Relaxed structures from a DFT study of these cases:
- an N vacancy with added F near the interface of pseudomorphic Al0.25Ga0.75N on GaN(0001)
- an N vacancy near the interface of pseudomorphic Al0.25Ga0.75N on GaN(0001)

They can include metastable forms and reference structures, such as a clean host or a free molecule. Learned potentials proposed many of the starting structures, and made any amorphous part.

A periodic cell (Al20FGa140N160, charge +3, net moment 2 μB), relaxed in HSE06:
321
Lattice="12.7344 0 0 0 11.0283 0 0 0 25.7721" pbc="T T T"
N 11.147 4.505 0.619
N 0.007 1.817 0.698
N 3.192 1.841 0.659
N 6.368 1.843 0.703
N 9.545 1.816 0.653
N 1.59 4.586 0.708
N 4.782 4.592 0.705
N 7.963 4.595 0.709
N 6.378 7.348 0.667
N 0.016 7.359 0.666
N 3.193 7.353 0.709
N 9.546 7.358 0.688
N 1.611 10.108 0.698
N 4.779 10.108 0.707
N 7.96 10.099 0.703
N 11.136 10.105 0.706
Ga 11.14 6.367 0.971
Ga 1.614 0.924 1.3
Ga 4.777 0.923 1.313
Ga 7.952 0.913 1.304
Ga 11.136 0.922 1.307
Ga 0.009 3.646 1.3
Ga 9.538 3.641 1.288
Ga 3.196 3.668 1.311
Ga 6.369 3.674 1.329
Ga 1.612 6.421 1.274
Ga 4.793 6.429 1.305
Ga 7.961 6.432 1.315
Ga 0.007 9.222 1.264
Ga 3.197 9.191 1.322
Ga 6.368 9.182 1.314
Ga 9.546 9.194 1.32
N 11.138 5.966 2.953
N 1.632 0.945 3.274
N 4.777 0.928 3.284
N 7.926 0.924 3.273
N 11.139 0.928 3.287
N 0.038 3.614 3.283
N 9.502 3.604 3.271
N 3.188 3.695 3.285
N 6.369 3.693 3.295
N 1.621 6.432 3.298
N 4.789 6.43 3.279
N 7.974 6.446 3.301
N 3.193 9.19 3.297
N 6.362 9.185 3.288
N 0.043 9.318 3.278
N 9.521 9.261 3.297
N 11.198 6.919 3.777
Ga 0.26 7.569 3.79
Ga 0.031 1.784 3.919
Ga 9.51 1.782 3.917
Ga 3.209 1.863 3.915
Ga 6.356 1.857 3.92
Ga 1.595 4.574 3.918
Ga 4.781 4.6 3.921
Ga 7.957 4.595 3.929
Ga 3.245 7.362 3.915
Ga 6.348 7.357 3.92
Ga 4.786 10.125 3.921
Ga 11.127 10.141 3.92
Ga 1.665 10.182 3.917
Ga 7.908 10.155 3.926
Ga 11.13 4.268 3.95
Ga 9.328 7.541 4.056
N -0.001 1.84 5.883
N 3.193 1.847 5.875
N 6.362 1.848 5.88
N 9.536 1.829 5.877
N 1.581 4.597 5.879
N 4.771 4.609 5.883
N 7.956 4.607 5.889
N 11.134 4.574 5.861
F 0.112 7.432 5.916
N 3.189 7.368 5.878
N 6.354 7.369 5.88
N 1.609 10.13 5.881
N 4.772 10.117 5.882
N 7.951 10.119 5.888
N 11.132 10.109 5.885
N 9.478 7.394 5.963
Ga 4.782 0.923 6.532
Ga 7.934 0.924 6.542
Ga 1.616 0.965 6.543
Ga 11.124 0.956 6.539
Ga 9.499 3.638 6.548
Ga 3.211 3.658 6.535
Ga 6.356 3.675 6.534
Ga 4.801 6.436 6.541
Ga 6.359 9.205 6.54
Ga 0.007 3.666 6.558
Ga 1.825 6.31 6.629
Ga 10.875 6.297 6.593
Ga 7.88 6.424 6.578
Ga 3.201 9.208 6.551
Ga 9.524 9.241 6.595
Ga 0.009 9.477 6.635
N 1.589 0.924 8.482
N 4.771 0.925 8.478
N 7.953 0.927 8.484
N 11.139 0.923 8.479
N 3.177 3.685 8.477
N 6.361 3.683 8.482
N 9.546 3.681 8.481
N 12.73 3.681 8.488
N 1.591 6.436 8.49
N 4.767 6.441 8.482
N 7.946 6.434 8.504
N 11.134 6.435 8.457
N 3.18 9.196 8.489
N 6.363 9.195 8.484
N 9.546 9.207 8.516
N 12.732 9.204 8.494
Ga 3.188 1.844 9.139
Ga 6.36 1.845 9.138
Ga 9.541 1.839 9.143
Ga 12.731 1.835 9.145
Ga 4.772 4.601 9.14
Ga 12.728 7.357 9.124
Ga 4.779 10.122 9.141
Ga 1.591 4.579 9.161
Ga 7.947 4.594 9.15
Ga 11.137 4.579 9.155
Ga 3.199 7.37 9.163
Ga 6.355 7.364 9.152
Ga 9.525 7.368 9.157
Ga 1.612 10.127 9.164
Ga 7.939 10.125 9.154
Ga 11.124 10.131 9.172
N 3.18 1.843 11.074
N 6.363 1.84 11.079
N 9.549 1.841 11.077
N 12.731 1.839 11.081
N 1.59 4.6 11.086
N 4.769 4.601 11.079
N 7.958 4.598 11.085
N 11.137 4.602 11.081
N 3.179 7.354 11.089
N 6.361 7.357 11.083
N 9.549 7.352 11.084
N 12.728 7.355 11.053
N 1.587 10.115 11.089
N 4.774 10.115 11.081
N 7.951 10.116 11.089
N 11.143 10.116 11.095
Ga 1.592 0.928 11.74
Ga 4.771 0.925 11.735
Ga 7.955 0.926 11.738
Ga 11.137 0.928 11.744
Ga 3.184 3.676 11.738
Ga 6.362 3.678 11.725
Ga 9.544 3.676 11.739
Ga 12.73 3.678 11.73
Ga 1.584 6.439 11.736
Ga 4.775 6.435 11.742
Ga 7.95 6.435 11.739
Ga 11.141 6.438 11.738
Ga 3.185 9.197 11.732
Ga 6.361 9.193 11.741
Ga 9.543 9.196 11.731
Ga 12.732 9.19 11.739
N 1.619 0.938 13.683
N 4.742 0.938 13.68
N 7.987 0.939 13.683
N 11.111 0.938 13.686
N 3.18 3.643 13.682
N 9.549 3.644 13.683
N 6.364 3.678 13.658
N 12.731 3.678 13.66
N 1.557 6.453 13.679
N 4.802 6.452 13.684
N 7.927 6.452 13.683
N 11.172 6.453 13.679
N 3.181 9.192 13.662
N 6.364 9.158 13.685
N 9.548 9.191 13.661
N 12.732 9.154 13.68
Al 3.182 1.84 14.293
Ga 6.364 1.842 14.307
Al 9.548 1.84 14.295
Ga 12.733 1.842 14.311
Ga 1.588 4.596 14.308
Ga 4.775 4.595 14.309
Ga 7.954 4.595 14.308
Ga 11.142 4.596 14.31
Ga 3.181 7.356 14.309
Al 6.365 7.354 14.294
Ga 9.548 7.355 14.309
Al 12.732 7.353 14.297
Ga 1.591 10.11 14.309
Ga 4.772 10.112 14.31
Ga 7.958 10.111 14.309
Ga 11.139 10.109 14.309
N 3.183 1.838 16.18
N 9.55 1.838 16.181
N 6.366 7.352 16.181
N 12.733 7.351 16.182
N -0.001 1.873 16.257
N 6.366 1.873 16.254
N 1.56 4.578 16.255
N 4.804 4.577 16.255
N 7.928 4.577 16.255
N 11.172 4.579 16.256
N 3.182 7.386 16.255
N 9.551 7.386 16.256
N 1.62 10.091 16.255
N 4.744 10.092 16.256
N 7.989 10.091 16.256
N 11.112 10.09 16.255
Ga 1.599 0.923 16.858
Ga 4.767 0.923 16.859
Ga 7.964 0.923 16.858
Ga 11.134 0.922 16.857
Al -0.001 3.676 16.856
Ga 3.183 3.667 16.858
Al 6.365 3.675 16.853
Ga 9.55 3.667 16.859
Ga 1.583 6.437 16.861
Ga 4.782 6.437 16.859
Ga 7.95 6.437 16.859
Ga 11.149 6.437 16.862
Ga -0.001 9.181 16.861
Al 3.183 9.19 16.855
Ga 6.366 9.181 16.858
Al 9.55 9.189 16.856
N 0 3.674 18.747
N 6.366 3.673 18.743
N 3.184 9.188 18.745
N 9.55 9.187 18.747
N 1.626 0.934 18.812
N 4.743 0.935 18.813
N 7.99 0.935 18.811
N 11.11 0.934 18.81
N 3.184 3.636 18.812
N 9.551 3.636 18.814
N 4.808 6.449 18.813
N 11.175 6.45 18.819
N 1.56 6.451 18.816
N 7.927 6.451 18.814
N 0.001 9.149 18.817
N 6.366 9.151 18.812
Ga 0.001 1.84 19.404
Al 3.185 1.836 19.408
Ga 6.367 1.843 19.408
Al 9.55 1.833 19.404
Ga 1.588 4.589 19.406
Ga 4.782 4.589 19.409
Ga 7.949 4.589 19.404
Ga 11.149 4.589 19.41
Al 0.001 7.35 19.413
Ga 3.186 7.358 19.409
Al 6.366 7.351 19.408
Ga 9.551 7.357 19.411
Ga 1.601 10.103 19.409
Ga 4.769 10.104 19.409
Ga 7.963 10.103 19.407
Ga 11.136 10.103 19.407
N 3.187 1.835 21.301
N 9.55 1.828 21.295
N 0.002 7.348 21.312
N 6.367 7.349 21.3
N 0.003 1.865 21.364
N 6.368 1.872 21.37
N 1.565 4.573 21.367
N 4.809 4.574 21.371
N 7.923 4.573 21.364
N 11.175 4.571 21.379
N 3.187 7.386 21.373
N 9.553 7.384 21.38
N 1.628 10.086 21.372
N 4.745 10.087 21.371
N 7.99 10.086 21.369
N 11.112 10.086 21.37
Al 0.011 3.664 21.945
Ga 9.54 3.656 21.941
Ga 1.604 0.92 21.955
Ga 4.771 0.919 21.959
Ga 7.963 0.917 21.956
Ga 11.136 0.92 21.953
Ga 3.188 3.663 21.958
Al 6.366 3.671 21.961
Ga 1.593 6.431 21.955
Ga 4.785 6.433 21.96
Ga 7.947 6.43 21.951
Ga 11.151 6.432 21.96
Ga 0.003 9.184 21.955
Al 3.188 9.186 21.961
Ga 6.367 9.178 21.959
Al 9.55 9.191 21.955
N 0.021 3.654 23.843
N 1.635 0.934 23.923
N 4.745 0.934 23.926
N 7.988 0.93 23.923
N 11.11 0.934 23.922
N 3.189 3.633 23.926
N 9.533 3.616 23.904
N 6.368 3.673 23.863
N 1.568 6.446 23.929
N 4.814 6.448 23.929
N 7.92 6.444 23.92
N 6.368 9.143 23.927
N 0.005 9.155 23.929
N 3.191 9.184 23.864
N 9.55 9.194 23.857
N 11.181 6.441 23.956
Ga 11.147 4.531 24.434
Ga 0.007 1.825 24.5
Al 3.192 1.836 24.519
Ga 6.367 1.84 24.508
Al 9.545 1.821 24.512
Ga 1.595 4.582 24.499
Ga 4.784 4.588 24.51
Ga 7.953 4.586 24.506
Al 6.368 7.348 24.523
Al 0.024 7.359 24.491
Ga 3.197 7.354 24.505
Ga 9.527 7.366 24.47
Ga 1.611 10.108 24.499
Ga 4.777 10.106 24.51
Ga 7.956 10.104 24.507
Ga 11.136 10.107 24.5

A periodic cell (Al20FGa140N160, charge +3, net moment 2 μB), relaxed in HSE06:
321
Lattice="12.7344 0 0 0 11.0283 0 0 0 25.7721" pbc="T T T"
N 0.092 7.408 0.581
N 0.001 1.849 0.713
N 6.373 1.844 0.705
N 9.553 1.839 0.663
N 3.197 1.851 0.658
N 1.59 4.59 0.702
N 4.784 4.598 0.704
N 7.961 4.596 0.711
N 11.145 4.583 0.68
N 3.219 7.369 0.689
N 6.383 7.357 0.657
N 9.545 7.363 0.677
N 1.624 10.138 0.692
N 4.787 10.116 0.704
N 7.971 10.105 0.709
N 11.138 10.114 0.704
Ga 11.199 6.466 0.936
Ga 1.645 6.429 1.236
Ga 0.024 9.243 1.236
Ga 1.612 0.948 1.302
Ga 4.779 0.927 1.312
Ga 7.96 0.919 1.307
Ga 11.136 0.931 1.313
Ga 3.196 3.675 1.31
Ga 6.368 3.674 1.33
Ga 9.543 3.667 1.309
Ga 12.731 3.683 1.323
Ga 4.803 6.436 1.3
Ga 7.956 6.433 1.307
Ga 3.203 9.203 1.315
Ga 6.373 9.187 1.312
Ga 9.553 9.187 1.324
N 11.545 6.672 2.893
N 4.769 0.921 3.283
N 7.931 0.896 3.278
N 11.132 0.911 3.293
N 1.611 0.959 3.277
N 9.492 3.6 3.288
N 3.175 3.684 3.284
N 6.351 3.667 3.296
N 12.714 3.675 3.308
N 1.7 6.413 3.266
N 4.782 6.419 3.272
N 7.882 6.417 3.286
N 3.189 9.194 3.292
N 6.359 9.18 3.287
N 9.542 9.174 3.309
N 0.045 9.309 3.268
N 10.725 6.185 3.705
Ga 0.316 7.541 3.659
Ga 0.008 1.809 3.92
Ga 6.354 1.834 3.921
Ga 9.505 1.772 3.922
Ga 3.202 1.857 3.916
Ga 1.589 4.575 3.916
Ga 4.77 4.59 3.918
Ga 7.928 4.576 3.931
Ga 3.261 7.365 3.912
Ga 6.316 7.353 3.921
Ga 4.785 10.123 3.919
Ga 7.925 10.118 3.925
Ga 11.125 10.113 3.919
Ga 1.655 10.187 3.912
Ga 11.076 4.29 4.051
Ga 9.266 7.447 4.053
F 12.715 7.343 5.755
N 3.185 1.833 5.877
N 6.357 1.832 5.882
N 9.525 1.811 5.884
N 12.728 1.826 5.886
N 1.572 4.58 5.88
N 4.762 4.597 5.882
N 7.948 4.591 5.895
N 3.177 7.359 5.876
N 6.345 7.356 5.883
N 1.599 10.111 5.875
N 4.766 10.104 5.881
N 7.948 10.098 5.886
N 11.123 10.097 5.882
N 11.122 4.515 5.961
N 9.481 7.373 5.961
Ga 1.608 0.949 6.541
Ga 4.776 0.91 6.534
Ga 7.927 0.902 6.543
Ga 11.116 0.944 6.54
Ga 3.205 3.645 6.535
Ga 6.347 3.661 6.536
Ga 4.793 6.422 6.544
Ga 3.194 9.197 6.549
Ga 6.353 9.191 6.541
Ga 0.01 3.639 6.587
Ga 9.476 3.61 6.582
Ga 1.816 6.293 6.617
Ga 10.874 6.275 6.606
Ga 7.873 6.409 6.583
Ga 9.52 9.218 6.589
Ga 12.731 9.46 6.618
N 1.583 0.91 8.481
N 4.765 0.914 8.479
N 7.946 0.912 8.486
N 11.134 0.91 8.482
N 3.171 3.674 8.477
N 6.353 3.671 8.483
N 9.531 3.663 8.508
N 12.731 3.663 8.511
N 1.58 6.427 8.478
N 4.759 6.429 8.483
N 7.939 6.422 8.509
N 11.127 6.423 8.47
N 3.175 9.185 8.487
N 6.357 9.184 8.485
N 9.54 9.192 8.514
N 12.726 9.185 8.479
Ga 3.181 1.832 9.139
Ga 6.355 1.833 9.14
Ga 4.766 4.589 9.142
Ga 12.72 7.344 9.126
Ga 4.774 10.112 9.141
Ga 9.533 1.82 9.153
Ga 12.727 1.818 9.154
Ga 1.588 4.569 9.166
Ga 7.936 4.582 9.161
Ga 11.13 4.564 9.161
Ga 3.191 7.36 9.159
Ga 6.348 7.354 9.153
Ga 9.519 7.356 9.161
Ga 1.606 10.113 9.158
Ga 7.934 10.111 9.154
Ga 11.118 10.116 9.167
N 3.175 1.835 11.075
N 6.36 1.831 11.081
N 9.545 1.83 11.085
N 12.727 1.828 11.088
N 1.587 4.595 11.09
N 4.764 4.593 11.081
N 7.952 4.591 11.094
N 11.133 4.593 11.087
N 3.174 7.346 11.085
N 6.356 7.349 11.084
N 9.544 7.344 11.088
N 12.725 7.347 11.054
N 1.582 10.105 11.085
N 4.77 10.107 11.081
N 7.947 10.106 11.09
N 11.141 10.106 11.091
Ga 1.589 0.918 11.741
Ga 4.767 0.917 11.735
Ga 7.95 0.917 11.741
Ga 11.134 0.917 11.747
Ga 3.181 3.668 11.74
Ga 6.356 3.669 11.728
Ga 9.54 3.667 11.743
Ga 12.727 3.67 11.731
Ga 1.581 6.432 11.739
Ga 4.77 6.427 11.741
Ga 7.946 6.428 11.743
Ga 11.137 6.43 11.74
Ga 3.181 9.189 11.73
Ga 6.357 9.186 11.742
Ga 9.54 9.188 11.732
Ga 12.729 9.182 11.739
N 1.618 0.934 13.684
N 4.741 0.934 13.68
N 7.984 0.935 13.685
N 11.109 0.933 13.688
N 3.179 3.639 13.683
N 9.547 3.639 13.685
N 6.362 3.674 13.661
N 12.73 3.674 13.661
N 1.555 6.45 13.68
N 4.8 6.448 13.684
N 7.925 6.449 13.685
N 11.17 6.449 13.681
N 3.179 9.188 13.66
N 6.362 9.154 13.685
N 9.547 9.188 13.662
N 12.731 9.15 13.68
Al 3.181 1.836 14.293
Ga 6.362 1.838 14.309
Al 9.546 1.836 14.296
Ga 12.731 1.838 14.311
Ga 1.586 4.593 14.309
Ga 4.773 4.592 14.31
Ga 7.952 4.592 14.31
Ga 11.14 4.592 14.311
Al 12.73 7.35 14.297
Ga 3.179 7.352 14.309
Al 6.363 7.351 14.295
Ga 9.547 7.352 14.311
Ga 1.59 10.106 14.309
Ga 4.77 10.108 14.309
Ga 7.956 10.107 14.31
Ga 11.137 10.105 14.311
N 3.183 1.838 16.179
N 9.55 1.839 16.182
N -0.001 7.352 16.183
N 6.367 7.352 16.181
N 0 1.874 16.256
N 6.366 1.873 16.255
N 1.561 4.579 16.255
N 4.805 4.577 16.255
N 7.928 4.577 16.256
N 11.172 4.579 16.257
N 3.182 7.387 16.255
N 9.551 7.386 16.257
N 1.621 10.092 16.255
N 4.744 10.092 16.254
N 7.989 10.092 16.256
N 11.113 10.091 16.257
Ga 1.6 0.924 16.858
Ga 4.768 0.924 16.859
Ga 7.965 0.924 16.859
Ga 11.134 0.924 16.858
Al -0.001 3.677 16.856
Ga 3.184 3.667 16.858
Al 6.366 3.676 16.854
Ga 9.55 3.668 16.86
Ga 1.584 6.438 16.861
Ga 4.783 6.437 16.858
Ga 7.951 6.437 16.86
Ga 11.15 6.438 16.863
Ga 0 9.182 16.861
Al 3.184 9.191 16.853
Ga 6.366 9.182 16.858
Al 9.55 9.19 16.856
N 0.001 3.679 18.746
N 6.369 3.677 18.743
N 3.188 9.193 18.742
N 9.553 9.191 18.746
N 1.627 0.941 18.811
N 4.746 0.94 18.812
N 7.993 0.94 18.812
N 11.112 0.94 18.811
N 3.187 3.641 18.811
N 9.554 3.641 18.815
N 1.562 6.454 18.816
N 4.812 6.453 18.811
N 7.931 6.454 18.814
N 11.178 6.454 18.818
N 0.003 9.155 18.816
N 6.37 9.155 18.811
Ga 0.003 1.846 19.405
Al 3.188 1.841 19.407
Ga 6.37 1.848 19.409
Al 9.553 1.839 19.407
Ga 1.59 4.591 19.404
Ga 4.785 4.593 19.407
Ga 7.953 4.592 19.406
Ga 11.151 4.593 19.411
Al 0.004 7.355 19.412
Ga 3.19 7.363 19.404
Al 6.37 7.356 19.406
Ga 9.554 7.362 19.41
Ga 1.605 10.11 19.404
Ga 4.773 10.109 19.407
Ga 7.966 10.109 19.407
Ga 11.137 10.11 19.404
N 3.191 1.843 21.3
N 9.554 1.84 21.3
N 0.008 7.358 21.311
N 6.374 7.358 21.298
N 0.005 1.877 21.367
N 6.373 1.879 21.371
N 1.568 4.577 21.365
N 4.814 4.58 21.369
N 7.929 4.578 21.367
N 11.179 4.581 21.379
N 3.196 7.395 21.365
N 9.558 7.392 21.378
N 1.635 10.1 21.366
N 4.752 10.096 21.368
N 7.994 10.096 21.368
N 11.114 10.099 21.366
Ga 1.604 6.436 21.94
Ga 7.952 6.437 21.949
Ga 0.008 9.201 21.941
Ga 1.607 0.932 21.955
Ga 4.775 0.927 21.959
Ga 7.969 0.926 21.96
Ga 11.14 0.93 21.957
Al 0.01 3.676 21.952
Ga 3.193 3.671 21.956
Al 6.371 3.678 21.962
Ga 9.548 3.667 21.951
Ga 4.793 6.44 21.954
Ga 11.156 6.442 21.958
Al 3.194 9.197 21.954
Ga 6.373 9.186 21.957
Al 9.554 9.201 21.952
N 4.749 0.944 23.925
N 7.997 0.942 23.928
N 11.114 0.948 23.927
N 1.636 0.954 23.923
N 3.194 3.643 23.924
N 9.547 3.634 23.919
N 0.014 3.674 23.855
N 6.374 3.68 23.864
N 1.59 6.45 23.905
N 4.825 6.455 23.92
N 7.925 6.451 23.917
N 0.013 9.183 23.907
N 3.197 9.199 23.856
N 6.376 9.155 23.925
N 9.555 9.206 23.854
N 11.193 6.462 23.955
Al 0.056 7.385 24.446
Ga 0.008 1.843 24.51
Al 3.197 1.847 24.519
Ga 6.372 1.847 24.51
Al 9.551 1.837 24.521
Ga 1.6 4.591 24.494
Ga 4.788 4.597 24.507
Ga 7.957 4.594 24.51
Ga 11.15 4.563 24.465
Ga 3.211 7.367 24.49
Al 6.375 7.358 24.517
Ga 9.529 7.377 24.463
Ga 1.619 10.127 24.491
Ga 4.784 10.115 24.507
Ga 7.965 10.114 24.511
Ga 11.141 10.119 24.494

A periodic cell (Al20FGa140N160, charge +2, net moment 1 μB), relaxed in HSE06:
321
Lattice="12.7344 0 0 0 11.0283 0 0 0 25.7721" pbc="T T T"
N 6.364 7.355 0.648
N 3.188 1.847 0.656
N 6.364 1.836 0.7
N 9.543 1.823 0.656
N 12.726 1.841 0.71
N 1.582 4.585 0.706
N 4.771 4.594 0.7
N 7.942 4.585 0.7
N 11.127 4.59 0.732
N 9.545 7.343 0.729
N 0.001 7.357 0.729
N 3.202 7.368 0.688
N 1.615 10.127 0.691
N 4.779 10.112 0.702
N 7.96 10.098 0.704
N 11.13 10.111 0.707
Ga 1.604 0.943 1.306
Ga 4.771 0.923 1.315
Ga 7.951 0.91 1.312
Ga 11.128 0.925 1.322
Ga 9.519 3.647 1.307
Ga 3.185 3.672 1.318
Ga 6.354 3.667 1.33
Ga 12.725 3.673 1.333
Ga 1.636 6.422 1.261
Ga 4.789 6.433 1.302
Ga 7.929 6.421 1.304
Ga 11.13 6.424 1.311
Ga 0.013 9.242 1.26
Ga 3.196 9.2 1.323
Ga 6.365 9.181 1.315
Ga 9.543 9.186 1.331
N 1.719 6.423 3.247
N 0.062 9.329 3.248
N 4.764 0.922 3.281
N 7.929 0.886 3.275
N 11.132 0.909 3.294
N 1.61 0.975 3.273
N 9.465 3.588 3.267
N 3.167 3.694 3.286
N 6.337 3.657 3.29
N 12.712 3.681 3.3
N 4.792 6.419 3.267
N 7.872 6.397 3.264
N 3.193 9.199 3.296
N 6.361 9.176 3.283
N 9.551 9.171 3.299
N 10.891 6.272 3.376
Ga 0.385 7.588 3.718
Ga 6.355 1.827 3.921
Ga 9.505 1.773 3.924
Ga 12.733 1.826 3.922
Ga 3.201 1.869 3.918
Ga 1.576 4.595 3.922
Ga 4.766 4.592 3.92
Ga 7.917 4.567 3.924
Ga 6.333 7.349 3.924
Ga 3.282 7.367 3.921
Ga 4.792 10.123 3.923
Ga 7.938 10.102 3.924
Ga 11.136 10.102 3.924
Ga 1.666 10.211 3.92
Ga 11.045 4.373 3.953
Ga 9.332 7.38 3.954
N 11.666 6.732 4.41
N -0.001 1.828 5.882
N 6.359 1.83 5.879
N 9.52 1.793 5.878
N 3.195 1.855 5.876
N 11.08 4.466 5.886
N 1.567 4.61 5.882
N 4.763 4.602 5.882
N 7.934 4.58 5.882
N 3.223 7.366 5.879
N 6.348 7.357 5.878
N 9.427 7.362 5.886
N 4.78 10.114 5.881
N 7.952 10.098 5.88
N 11.147 10.085 5.882
N 1.631 10.157 5.879
F 0.379 7.58 6.13
Ga 10.956 6.317 6.36
Ga 4.778 0.918 6.531
Ga 7.931 0.895 6.536
Ga 11.12 0.936 6.527
Ga 1.619 0.972 6.54
Ga 3.197 3.665 6.532
Ga 6.346 3.66 6.529
Ga 12.718 3.659 6.544
Ga 4.81 6.428 6.543
Ga 3.207 9.206 6.545
Ga 6.364 9.188 6.532
Ga 9.529 9.188 6.544
Ga 9.479 3.61 6.55
Ga 1.84 6.326 6.639
Ga 7.888 6.406 6.553
Ga 0.037 9.474 6.639
N 11.162 6.441 8.329
N 1.593 0.927 8.483
N 4.771 0.919 8.479
N 7.952 0.913 8.482
N 11.139 0.919 8.473
N 0.002 3.675 8.481
N 3.179 3.68 8.477
N 6.357 3.672 8.48
N 9.535 3.669 8.485
N 1.618 6.426 8.509
N 4.777 6.433 8.487
N 7.952 6.423 8.487
N 0.008 9.222 8.508
N 3.184 9.192 8.489
N 6.366 9.187 8.479
N 9.553 9.193 8.482
Ga 3.19 1.842 9.134
Ga 6.363 1.835 9.132
Ga 9.542 1.832 9.133
Ga 12.729 1.835 9.134
Ga 4.774 4.594 9.136
Ga 7.947 4.587 9.137
Ga 11.136 4.604 9.088
Ga 9.56 7.344 9.088
Ga 6.37 7.355 9.14
Ga 12.729 7.351 9.08
Ga 4.785 10.115 9.134
Ga 7.952 10.107 9.134
Ga 1.592 4.575 9.155
Ga 3.209 7.366 9.164
Ga 1.617 10.129 9.163
Ga 11.125 10.123 9.152
N 11.139 4.607 11.041
N 9.56 7.344 11.041
N 12.731 7.352 11.028
N 3.183 1.841 11.075
N 6.367 1.835 11.078
N 9.551 1.837 11.072
N 12.731 1.836 11.076
N 1.593 4.595 11.085
N 4.771 4.597 11.08
N 7.957 4.595 11.078
N 3.187 7.354 11.094
N 6.368 7.353 11.077
N 1.594 10.115 11.092
N 4.779 10.112 11.079
N 7.957 10.108 11.077
N 11.143 10.113 11.084
Ga 1.593 0.928 11.734
Ga 4.774 0.922 11.729
Ga 7.96 0.919 11.726
Ga 11.139 0.923 11.732
Ga 3.185 3.674 11.734
Ga 6.365 3.674 11.717
Ga 9.552 3.678 11.713
Ga 12.725 3.68 11.707
Ga 1.584 6.438 11.719
Ga 4.782 6.432 11.735
Ga 7.964 6.434 11.715
Ga 11.146 6.436 11.711
Ga 0 9.184 11.718
Ga 3.19 9.196 11.729
Ga 6.368 9.189 11.729
Ga 9.549 9.182 11.706
N 12.729 3.678 13.646
N 9.55 9.186 13.646
N 1.62 0.939 13.681
N 4.744 0.937 13.679
N 7.989 0.936 13.676
N 11.112 0.936 13.679
N 3.182 3.643 13.681
N 9.553 3.643 13.667
N 6.366 3.676 13.655
N 1.558 6.453 13.669
N 4.806 6.45 13.682
N 7.933 6.452 13.668
N 11.174 6.452 13.663
N 0 9.152 13.669
N 3.184 9.192 13.662
N 6.367 9.157 13.679
Al 3.183 1.839 14.289
Ga 6.368 1.84 14.3
Al 9.55 1.84 14.282
Ga 12.732 1.843 14.301
Ga 1.586 4.596 14.296
Ga 4.777 4.594 14.303
Ga 7.959 4.595 14.294
Ga 11.142 4.597 14.296
Ga 3.182 7.354 14.301
Al 6.37 7.352 14.284
Ga 9.552 7.353 14.296
Al 12.733 7.352 14.283
Ga 1.591 10.109 14.3
Ga 4.775 10.11 14.305
Ga 7.963 10.108 14.298
Ga 11.14 10.106 14.295
N 3.182 1.839 16.178
N 9.551 1.84 16.173
N 1.559 4.579 16.248
N 7.929 4.578 16.246
N 11.172 4.58 16.247
N 6.369 7.352 16.174
N 9.552 7.387 16.247
N 12.733 7.352 16.174
N 7.991 10.091 16.249
N 11.112 10.091 16.247
N 6.367 1.873 16.25
N 12.733 1.875 16.251
N 4.805 4.578 16.253
N 3.181 7.386 16.251
N 1.619 10.092 16.251
N 4.745 10.092 16.254
Al 6.368 3.676 16.849
Al 9.551 9.19 16.85
Ga 1.597 0.924 16.855
Ga 4.768 0.924 16.855
Ga 7.967 0.923 16.852
Ga 11.134 0.923 16.853
Ga 3.181 3.669 16.854
Ga 9.55 3.669 16.853
Al 12.732 3.678 16.851
Ga 1.582 6.438 16.855
Ga 4.782 6.438 16.854
Ga 7.953 6.437 16.853
Ga 11.149 6.438 16.856
Al 3.182 9.19 16.851
Ga 6.368 9.182 16.853
Ga 12.732 9.181 16.855
N 6.367 3.677 18.74
N 12.732 3.678 18.743
N 3.181 9.19 18.743
N 9.551 9.189 18.742
N 1.622 0.938 18.811
N 4.742 0.939 18.809
N 7.991 0.937 18.808
N 11.109 0.936 18.81
N 3.18 3.64 18.81
N 9.551 3.639 18.81
N 1.556 6.452 18.812
N 4.806 6.453 18.81
N 7.928 6.452 18.81
N 11.175 6.452 18.812
N 6.367 9.153 18.809
N 12.732 9.152 18.813
Al 3.182 1.839 19.406
Ga 6.367 1.846 19.406
Al 9.55 1.838 19.408
Ga 12.732 1.847 19.408
Ga 1.583 4.593 19.412
Ga 4.781 4.591 19.405
Ga 7.952 4.591 19.409
Ga 11.147 4.593 19.412
Ga 3.182 7.359 19.409
Al 6.368 7.352 19.406
Ga 9.551 7.359 19.411
Al 12.733 7.352 19.414
Ga 1.596 10.106 19.41
Ga 4.769 10.106 19.405
Ga 7.966 10.105 19.407
Ga 11.135 10.105 19.412
N 3.182 1.839 21.298
N 9.55 1.838 21.301
N 6.368 7.352 21.299
N 12.732 7.352 21.31
N 6.367 1.874 21.367
N 12.731 1.878 21.37
N 1.556 4.579 21.376
N 4.806 4.575 21.366
N 7.926 4.576 21.371
N 11.172 4.579 21.377
N 3.18 7.388 21.372
N 9.552 7.387 21.375
N 1.62 10.091 21.374
N 4.743 10.091 21.365
N 7.992 10.089 21.369
N 11.11 10.089 21.376
Ga 1.597 0.927 21.959
Ga 4.767 0.923 21.958
Ga 7.964 0.922 21.96
Ga 11.134 0.924 21.961
Ga 3.183 3.668 21.959
Al 6.365 3.674 21.961
Ga 9.548 3.667 21.965
Al 12.73 3.677 21.969
Ga 1.582 6.439 21.97
Ga 4.783 6.435 21.956
Ga 7.951 6.436 21.963
Ga 11.149 6.437 21.973
Ga -0.001 9.181 21.971
Al 3.185 9.192 21.958
Ga 6.366 9.182 21.958
Al 9.549 9.188 21.967
N 1.624 0.946 23.924
N 4.739 0.94 23.922
N 7.99 0.935 23.924
N 11.106 0.938 23.926
N 3.181 3.639 23.922
N 9.547 3.634 23.932
N 6.362 3.674 23.859
N 12.726 3.677 23.872
N 1.554 6.456 23.945
N 4.811 6.451 23.918
N 7.925 6.451 23.929
N 0.001 9.149 23.947
N 3.188 9.195 23.856
N 6.366 9.151 23.921
N 9.549 9.184 23.87
N 11.177 6.453 23.95
Al 3.186 1.842 24.521
Ga 6.364 1.841 24.511
Al 9.545 1.832 24.523
Ga 12.729 1.841 24.515
Ga 1.586 4.585 24.508
Ga 4.777 4.592 24.509
Ga 7.947 4.588 24.511
Ga 11.138 4.588 24.523
Ga 3.194 7.364 24.498
Al 6.365 7.354 24.516
Ga 9.544 7.354 24.522
Al 12.732 7.352 24.544
Ga 1.607 10.117 24.5
Ga 4.775 10.111 24.51
Ga 7.958 10.105 24.513
Ga 11.13 10.11 24.509
